Relaxed surfaces of Ca15S12Sb4As2Mg6 (C2/m)

Miller indices refer to the conventional cell with roughly a = 22.0 Å, b = 4.2 Å, c = 20.4 Å, beta = 96.9°. A slab's termination, or an adsorbate's site, needn't be the most stable one. Unless it was free, the lattice is the bulk crystal's, which may come from another functional.

A (201) slab (4 As, 30 Ca, 12 Mg, 24 S and 8 Sb atoms), relaxed in r2SCAN+rVV10 with the first 37 atoms held:
78
Lattice="4.2418 0 0 -2.1209 24.3356 0 0 0 32.3776" pbc="T T F"
S 0 22.255 11.84
Ca 2.121 24.246 11.995
S 2.121 1.909 12.15
Ca 0 3.934 12.297
As 2.121 6.148 12.251
Mg 0 7.533 12.692
Mg 0 10.689 13.74
Ca 0 14.288 14.135
As 2.121 12.074 14.181
S 2.121 16.314 14.283
Ca 0 18.312 14.437
S 2.121 20.303 14.592
Ca 0 22.287 14.745
S 2.121 24.276 14.897
Ca 2.121 1.922 15.034
S 0 3.92 15.174
Ca 2.121 5.878 15.292
Sb 0 8.166 15.303
Mg 2.121 9.756 15.694
Mg 2.121 12.585 16.684
Sb 0 14.145 17.246
Ca 2.121 16.448 17.175
S 0 18.406 17.358
Ca 2.121 20.369 17.507
S 0 22.352 17.661
Ca 0 0 17.803
S 2.121 1.983 17.945
Ca 0 3.966 18.099
S 2.121 5.929 18.247
Ca 0 7.887 18.431
Sb 2.121 10.191 18.36
Mg 0 11.751 18.922
Mg 0 14.58 19.912
Sb 2.121 16.17 20.303
Ca 0 18.458 20.314
S 2.121 20.415 20.432
Ca 0 22.414 20.572
Mg 0 6.392 7.485
Sb 2.121 8.058 7.664
Ca 0 10.487 8.095
S 2.121 12.473 8.318
Ca 0 14.459 8.591
S 2.121 16.436 8.655
Sb 0 3.956 8.782
Ca 0 18.408 8.878
S 2.121 20.355 8.906
Ca 0 22.296 9.106
S 2.121 24.222 9.185
Ca 2.121 1.767 9.308
Mg 2.121 5.422 9.7
Mg 2.121 8.363 10.46
Sb 0 9.968 11.115
Ca 2.121 12.318 11.158
S 0 14.316 11.349
Ca 2.121 16.339 11.467
S 0 18.319 11.635
Ca 2.121 20.308 11.739
S 0 0.031 20.626
Ca 2.121 2.001 20.785
S 0 3.989 20.909
Ca 2.121 5.985 21.096
S 0 8.009 21.233
Ca 2.121 10.085 21.456
As 0 12.353 21.469
Mg 2.121 13.797 22.101
Mg 2.121 16.945 22.966
Ca 2.121 20.398 23.288
S 0 22.35 23.375
Ca 2.121 24.288 23.394
S 2.121 1.914 23.608
As 0 18.299 23.625
Ca 0 3.878 23.661
S 2.121 5.872 23.909
Ca 0 7.863 23.968
S 2.121 9.906 24.242
Ca 0 11.905 24.368
Sb 2.121 14.354 24.867
Mg 0 16.058 24.971

A (201) slab (4 As, 30 Ca, 12 Mg, 24 S and 8 Sb atoms), relaxed in r2SCAN+rVV10 with the first 36 atoms held:
78
Lattice="4.2418 0 0 -2.1209 24.3356 0 0 0 32.3202" pbc="T T F"
Ca 2.121 16.076 11.869
S 0 18.039 12.018
Sb 0 22.3 12.131
Ca 2.121 19.997 12.201
Mg 2.121 23.861 12.692
Mg 0 2.354 13.682
Sb 2.121 3.944 14.074
Ca 0 6.232 14.085
S 2.121 8.189 14.202
Ca 0 10.188 14.342
S 2.121 12.17 14.479
Ca 0 14.158 14.631
S 2.121 16.142 14.784
Ca 0 18.133 14.939
S 2.121 20.131 15.094
As 0 0.035 15.195
Ca 0 22.157 15.241
Mg 2.121 1.42 15.636
Mg 2.121 4.576 16.684
As 0 5.961 17.125
Ca 2.121 8.175 17.079
S 0 10.201 17.227
Ca 2.121 12.199 17.381
S 0 14.19 17.536
Ca 2.121 16.174 17.689
S 0 18.163 17.841
Ca 2.121 20.144 17.978
S 0 22.143 18.118
Sb 2.121 2.053 18.247
Ca 2.121 24.1 18.236
Mg 0 3.643 18.638
Mg 0 6.472 19.628
Ca 0 10.335 20.119
Sb 2.121 8.032 20.19
S 2.121 12.293 20.302
Ca 0 14.256 20.451
Mg 2.121 22.821 7.43
As 0 24.235 7.693
Ca 0 2.219 7.978
S 2.121 4.275 8.149
Ca 0 6.293 8.454
S 2.121 8.286 8.533
Sb 2.121 20.194 8.451
Ca 0 10.261 8.778
S 2.121 12.222 8.829
Ca 0 14.164 9.045
S 2.121 16.094 9.073
Ca 0 18.004 9.139
Mg 0 21.621 9.404
Mg 2.121 0.257 10.274
Sb 0 1.845 10.999
Ca 2.121 4.2 10.961
S 0 6.198 11.224
Ca 2.121 8.185 11.35
S 0 10.173 11.538
Ca 2.121 12.156 11.652
S 0 14.12 11.813
S 2.121 16.212 20.507
Ca 0 18.177 20.669
S 2.121 20.16 20.782
Ca 0 22.148 20.97
S 2.121 24.134 21.096
Sb 0 4.152 21.322
Ca 2.121 1.797 21.359
Mg 2.121 5.74 22.046
Mg 2.121 8.711 22.917
Ca 2.121 12.328 23.181
S 0 14.238 23.247
Ca 2.121 16.168 23.275
S 0 18.111 23.492
Ca 2.121 20.072 23.542
S 0 22.046 23.787
Sb 0 10.138 23.87
Ca 2.121 24.04 23.866
S 2.121 1.722 24.172
Ca 0 3.778 24.343
As 2.121 6.097 24.627
Mg 0 7.512 24.89

A (302) slab (8 As, 60 Ca, 24 Mg, 48 S and 16 Sb atoms), relaxed in r2SCAN+rVV10 with the first 45 atoms held:
156
Lattice="4.2418 0 0 0 79.65 0 0 0 27.4686" pbc="T T F"
As 2.121 11.577 11.55
Sb 2.121 38.16 11.553
Sb 2.121 64.698 11.554
Sb 0 7.823 13.114
Sb 0 34.361 13.116
As 0 60.944 13.119
Mg 2.121 9.448 13.32
Ca 2.121 5.549 13.367
Ca 2.121 58.75 13.419
Mg 2.121 62.371 13.397
S 0 3.591 13.476
S 0 30.115 13.495
Ca 2.121 32.081 13.451
Mg 2.121 35.975 13.494
S 0 56.721 13.506
Ca 2.121 1.59 13.567
S 0 26.16 13.648
Ca 2.121 28.148 13.573
Ca 2.121 54.718 13.583
Ca 2.121 24.174 13.736
Ca 2.121 50.734 13.734
S 0 52.723 13.658
Ca 2.121 77.263 13.737
S 0 79.256 13.659
S 0 22.187 13.824
S 0 48.742 13.813
S 0 75.274 13.814
Ca 2.121 20.2 13.899
Ca 2.121 46.758 13.905
Ca 2.121 73.279 13.889
Mg 2.121 12.372 13.977
Ca 2.121 16.267 14.02
S 0 18.232 13.977
S 0 44.756 13.996
S 0 71.276 13.966
Ca 2.121 42.798 14.104
Mg 2.121 65.626 14.074
Ca 2.121 69.247 14.052
Mg 2.121 38.899 14.152
Sb 0 13.987 14.356
Sb 0 40.524 14.357
As 0 67.053 14.353
Sb 2.121 10.187 15.919
As 2.121 36.771 15.922
Sb 2.121 63.3 15.917
Sb 0 2.873 7.059
As 0 29.225 7.34
Mg 2.121 30.561 7.549
Mg 2.121 4.273 7.744
Ca 2.121 27.289 7.825
Ca 2.121 0.784 7.852
S 0 25.349 8.029
S 0 78.542 8.046
S 0 21.528 8.205
Ca 2.121 23.522 8.208
S 0 74.704 8.197
Ca 2.121 76.665 8.21
Mg 2.121 7.596 8.422
Sb 0 9.244 8.4
S 0 17.611 8.362
Ca 2.121 19.663 8.368
Mg 2.121 60.658 8.354
Sb 0 62.331 8.366
S 0 70.775 8.363
Ca 2.121 72.787 8.362
S 0 13.624 8.479
Ca 2.121 15.73 8.515
Ca 2.121 64.836 8.487
S 0 66.798 8.465
Ca 2.121 68.842 8.514
Ca 2.121 11.72 8.592
Sb 2.121 58.394 9.941
Sb 2.121 31.937 9.975
As 2.121 5.512 10.061
Ca 0 3.215 10.392
Ca 0 29.609 10.36
Mg 0 6.908 10.511
Mg 0 33.288 10.589
Mg 0 59.983 10.643
S 2.121 1.31 10.716
S 2.121 27.737 10.725
Ca 0 56.265 10.687
Ca 0 25.801 10.807
S 2.121 54.377 10.785
Ca 0 78.959 10.818
S 2.121 50.497 10.91
Ca 0 52.453 10.923
Ca 0 21.877 11.024
S 2.121 23.804 10.958
Ca 0 75 11.012
S 2.121 76.974 10.956
Mg 0 10.105 11.087
S 2.121 19.843 11.107
S 2.121 46.553 11.076
Ca 0 48.546 11.075
Mg 0 63.027 11.085
S 2.121 72.999 11.097
Ca 0 13.84 11.247
Ca 0 17.921 11.179
S 2.121 42.568 11.245
Ca 0 71.037 11.182
S 2.121 15.81 11.266
Mg 0 36.54 11.294
Ca 0 40.63 11.328
Ca 0 44.599 11.255
Ca 0 67.023 11.294
S 2.121 68.973 11.274
Ca 0 60.871 16.036
Mg 0 64.968 16.105
Ca 0 3.722 16.211
S 2.121 5.8 16.214
Ca 0 7.702 16.153
Mg 0 11.805 16.177
S 2.121 32.557 16.206
Ca 0 34.537 16.234
Ca 0 56.863 16.233
S 2.121 58.929 16.211
Ca 0 30.449 16.295
S 2.121 1.809 16.392
Ca 0 26.487 16.449
S 2.121 28.521 16.365
Mg 0 38.284 16.399
Ca 0 52.889 16.4
S 2.121 54.903 16.412
Ca 0 79.424 16.392
S 2.121 24.557 16.514
Ca 0 75.519 16.548
Ca 0 48.948 16.557
S 2.121 50.929 16.561
S 2.121 77.51 16.56
S 2.121 20.621 16.745
Ca 0 22.559 16.665
S 2.121 47.005 16.718
Mg 0 68.251 16.696
S 2.121 73.628 16.68
Ca 0 71.707 16.8
Mg 0 15.066 16.882
Mg 0 41.57 16.929
Ca 0 45.063 16.854
Ca 0 18.749 17.111
As 2.121 43.008 17.393
Sb 2.121 16.419 17.493
Sb 2.121 69.564 17.507
Ca 2.121 36.719 18.881
Ca 2.121 32.667 18.958
S 0 34.788 19
Mg 2.121 40.941 19.004
Ca 2.121 28.715 19.103
S 0 30.775 19.111
Sb 0 39.241 19.053
Ca 2.121 24.847 19.263
S 0 26.844 19.267
S 0 23.016 19.443
Ca 2.121 21.074 19.645
Mg 2.121 17.799 19.919
As 0 19.135 20.128

A (31-5) slab (8 As, 60 Ca, 24 Mg, 48 S and 16 Sb atoms), relaxed in r2SCAN+rVV10 with the first 42 atoms held:
156
Lattice="12.7283 0 0 -0.0135 26.527 0 0 0 26.3631" pbc="T T F"
Sb 2.106 21.071 11.29
Sb 6.343 21.077 11.28
As 10.606 21.066 11.305
Sb 0.007 17.32 12.876
As 4.235 17.325 12.861
Sb 8.499 17.315 12.886
Ca 6.325 15.097 13.119
Mg 6.284 18.824 13.142
Mg 10.629 18.962 13.103
S 4.259 13.1 13.247
S 8.465 13.088 13.228
Ca 10.614 15.028 13.212
Ca 2.174 15.098 13.187
Mg 2.192 18.838 13.244
Ca 2.129 11.097 13.331
Ca 6.38 11.098 13.336
Ca 10.596 11.097 13.317
S 0.018 13.076 13.268
S -0.004 9.11 13.399
S 4.252 9.112 13.408
S 8.491 9.103 13.412
Ca 2.12 7.124 13.477
Ca 6.367 7.119 13.485
Ca 10.615 7.114 13.493
Ca 6.355 3.139 13.635
Ca 10.606 3.141 13.64
S 0.01 5.128 13.571
S 4.244 5.135 13.558
S 8.482 5.125 13.563
S 4.269 1.149 13.742
S 8.475 1.138 13.724
S 12.716 1.162 13.702
Ca 2.138 3.14 13.654
Mg 10.529 21.926 13.727
Mg 6.437 21.94 13.829
Ca 2.107 25.736 13.759
Ca 10.547 25.667 13.783
Mg 2.092 21.803 13.868
Ca 6.395 25.668 13.851
Sb 4.222 23.45 14.085
As 8.486 23.439 14.109
Sb 12.714 23.444 14.095
S 0 8.847 7.715
Ca 6.34 10.496 7.736
S 4.265 8.561 7.769
S 8.469 8.593 7.77
Ca 2.317 10.427 7.804
Ca 10.436 10.442 7.812
S 0.002 4.732 7.916
S 4.239 4.677 7.92
S 8.496 4.684 7.92
Ca 2.14 6.591 7.945
Ca 10.595 6.602 7.949
Ca 6.369 6.578 7.954
Mg 10.701 17.213 8.009
S 4.251 0.707 8.085
S 8.488 0.707 8.074
S 12.725 0.711 8.067
Ca 2.131 2.663 8.108
Ca 6.364 2.662 8.1
Ca 10.606 2.669 8.099
Mg 2.02 17.246 8.123
Sb 4.285 18.682 8.058
Sb 8.436 18.669 8.09
Mg 6.337 16.887 8.162
Ca 6.36 21.243 8.237
S 4.222 23.205 8.164
S 8.498 23.186 8.246
S 12.703 23.162 8.196
Ca 2.11 25.217 8.236
Ca 10.581 25.208 8.246
As 12.701 18.729 8.345
Ca 2.07 21.14 8.261
Ca 6.367 25.221 8.27
Ca 10.621 21.148 8.388
Sb 10.611 14.72 9.322
Sb 2.124 14.785 9.47
As 6.356 14.917 9.894
Mg 8.507 16.349 10.248
Mg 12.687 16.388 10.23
Ca 4.341 12.851 10.379
Ca 8.378 12.866 10.394
Mg 4.25 16.344 10.397
S 2.132 10.842 10.469
S 6.371 10.812 10.467
S 10.596 10.847 10.471
Ca 0.008 12.801 10.517
Ca 4.262 8.817 10.626
Ca 8.473 8.818 10.626
Ca 0.001 8.853 10.596
S 2.113 6.893 10.66
S 6.368 6.871 10.677
S 10.62 6.891 10.666
S 2.124 2.904 10.833
S 6.367 2.905 10.827
S 10.609 2.903 10.825
Ca 0.004 4.86 10.766
Ca 4.241 4.851 10.759
Ca 8.492 4.852 10.761
Mg 4.217 19.382 10.808
Mg 8.558 19.503 10.814
Mg 12.648 19.504 10.829
Ca 4.258 0.869 10.927
Ca 8.479 0.869 10.915
Ca 12.725 0.87 10.907
Ca 4.224 23.423 11
Ca 12.678 23.362 11.032
S 2.103 25.431 10.954
S 6.371 25.412 10.998
S 10.583 25.405 10.976
Ca 8.512 23.358 11.117
As 2.146 19.701 15.692
Ca 4.205 17.408 15.802
Sb 6.364 19.672 15.78
Sb 10.617 19.731 15.796
S 6.355 15.306 15.936
Ca 0.064 17.438 15.939
Ca 0.004 13.324 16.022
Ca 4.266 13.331 16.001
Ca 8.472 13.32 15.988
S 2.132 15.337 15.964
S 10.622 15.29 15.99
Ca 8.5 17.328 15.954
Ca 0.001 9.337 16.149
S 2.128 11.333 16.131
S 6.37 11.322 16.135
S 10.608 11.323 16.118
Ca 4.247 9.337 16.158
Ca 8.492 9.333 16.161
Ca 0.008 5.407 16.305
Ca 4.238 5.427 16.299
Ca 8.496 5.422 16.302
S 2.123 7.402 16.285
S 6.367 7.403 16.29
S 10.614 7.395 16.296
Mg 4.168 21.247 16.308
Mg 8.467 21.381 16.252
S 2.127 3.532 16.424
S 10.611 3.526 16.42
S 6.372 3.566 16.436
Mg 0.135 21.209 16.448
Ca 4.297 1.634 16.532
Ca 8.462 1.623 16.525
Ca 12.725 1.592 16.54
Mg 8.336 24.485 16.555
Mg 4.371 24.517 16.657
Mg 0.027 24.412 16.763
As 6.37 26.187 16.844
Sb 10.534 26.04 17.248
Sb 2.181 26.106 17.307
As 0.056 22.48 18.671
Sb 4.776 22.468 18.839
Sb 7.923 22.462 18.813
Mg 10.568 23.722 18.786
Mg 2.185 23.829 18.882
Mg 6.387 24.76 18.894
